Relaxed surfaces of Hg2ZnS3 (Cmc21)

Miller indices refer to the conventional cell with roughly a = 12.1 Å, b = 7.0 Å, c = 6.7 Å. A slab's termination, or an adsorbate's site, needn't be the most stable one. Unless it was free, the lattice is the bulk crystal's, which may come from another functional.

A (100) slab (8 Hg, 12 S and 4 Zn atoms), relaxed in r2SCAN+rVV10:
24
Lattice="6.5972 0 0 0 6.9988 0 0 0 24.1046" pbc="T T F"
S 5.839 1.398 6.989
S 2.54 5.601 6.989
Hg 3.532 0.777 7.537
Hg 0.234 6.222 7.537
Zn 6.528 2.414 8.949
Zn 3.229 4.585 8.949
S 2.28 2.458 9.021
S 5.579 4.541 9.021
S 5.779 1.248 10.852
S 2.48 5.751 10.852
Hg 3.207 1.219 11.077
Hg 6.505 5.78 11.077
Hg 6.505 2.281 13.027
Hg 3.207 4.718 13.027
S 2.48 2.251 13.252
S 5.779 4.748 13.252
S 5.579 1.042 15.084
S 2.28 5.957 15.084
Zn 3.229 1.085 15.156
Zn 6.528 5.914 15.156
Hg 0.234 2.722 16.567
Hg 3.532 4.277 16.567
S 2.54 2.102 17.115
S 5.839 4.897 17.115

A (110) slab (8 Hg, 12 S and 4 Zn atoms), relaxed in r2SCAN+rVV10 with the first 8 atoms held:
24
Lattice="6.5972 0 0 0 6.9854 0 0 0 24.3676" pbc="T T F"
S 5.847 5.729 10.987
Hg 3.291 5.778 11.053
S 2.548 1.23 11.24
Hg 6.589 1.18 11.174
S 2.548 4.49 13.127
Hg 6.589 4.572 13.138
Zn 3.28 2.289 13.169
S 5.61 2.222 13.285
S 2.63 1.162 6.93
S 5.593 5.617 7.133
Hg 0.319 0.64 7.465
Zn 3.49 6.198 7.641
S 2.293 4.74 8.932
Zn 6.521 4.651 9.024
Hg 3.321 2.373 9.059
S 5.875 2.425 9.07
S 2.316 1.303 15.045
Zn 6.559 1.127 15.129
Hg 3.278 5.939 15.137
S 5.849 5.897 15.182
Hg 3.61 2.837 16.722
Hg 0.345 4.166 16.797
S 5.859 2.019 17.164
S 2.571 4.938 17.403

A (010) slab (12 Hg, 18 S and 6 Zn atoms), relaxed in r2SCAN+rVV10:
36
Lattice="6.5972 0 0 0 12.0912 0 0 0 22.6582" pbc="T T F"
S 2.252 0 6.889
S 2.588 4.217 7.08
S 2.588 7.874 7.08
Zn 0.25 0 7.841
Hg 0.313 4.026 7.881
Hg 0.313 8.065 7.881
Hg 3.149 1.992 8.092
Hg 3.149 10.1 8.092
Zn 3.203 6.046 8.354
S 5.735 1.886 8.45
S 5.735 10.205 8.45
S 5.563 6.046 8.641
S 2.237 6.046 10.509
S 2.487 1.866 10.682
S 2.487 10.225 10.682
Zn 6.492 6.046 10.806
Hg 6.555 2 10.965
Hg 6.555 10.091 10.965
Hg 3.257 4.046 11.693
Hg 3.257 8.045 11.693
Zn 3.194 0 11.853
S 5.785 4.179 11.976
S 5.785 7.912 11.976
S 5.536 0 12.149
S 2.265 0 14.017
S 2.437 4.159 14.208
S 2.437 7.932 14.208
Zn 6.501 0 14.304
Hg 6.448 4.054 14.566
Hg 6.448 8.037 14.566
Hg 3.612 2.02 14.777
Zn 3.548 6.046 14.817
Hg 3.612 10.072 14.777
S 5.886 1.829 15.578
S 5.886 10.262 15.578
S 5.551 6.046 15.77

A (310) slab (12 Hg, 18 S and 6 Zn atoms), relaxed in r2SCAN+rVV10:
36
Lattice="6.5972 0 0 0 12.1145 0 0 0 22.5882" pbc="T T F"
S 5.882 8.123 6.802
S 5.898 0.145 7.066
S 5.565 3.812 7.129
Hg 3.656 7.989 7.759
Hg 3.617 0.08 7.858
Zn 3.493 3.974 7.91
Hg 6.452 5.971 7.927
Hg 6.49 10.115 8.239
Zn 6.477 2.026 8.274
S 2.25 2.13 8.415
S 2.428 5.913 8.404
S 2.473 10.075 8.605
S 5.745 1.975 10.509
S 5.798 6.218 10.593
S 5.555 9.916 10.69
Zn 3.214 10.045 10.829
Hg 3.183 1.938 10.894
Hg 3.285 6.136 10.918
Hg 6.482 4.081 11.694
Hg 6.583 11.997 11.67
Zn 6.513 8.088 11.759
S 2.256 8.217 11.898
S 2.499 11.915 11.995
S 2.447 4.044 12.08
S 5.772 8.058 13.983
S 5.726 0.106 14.185
S 5.549 3.888 14.173
Zn 3.178 3.993 14.314
Hg 3.191 8.018 14.349
Hg 3.153 0.047 14.661
Zn 0.195 2.045 14.678
Hg 0.318 5.939 14.73
Hg 0.357 10.144 14.829
S 2.267 2.206 15.459
S 2.6 5.874 15.523
S 2.584 10.01 15.786
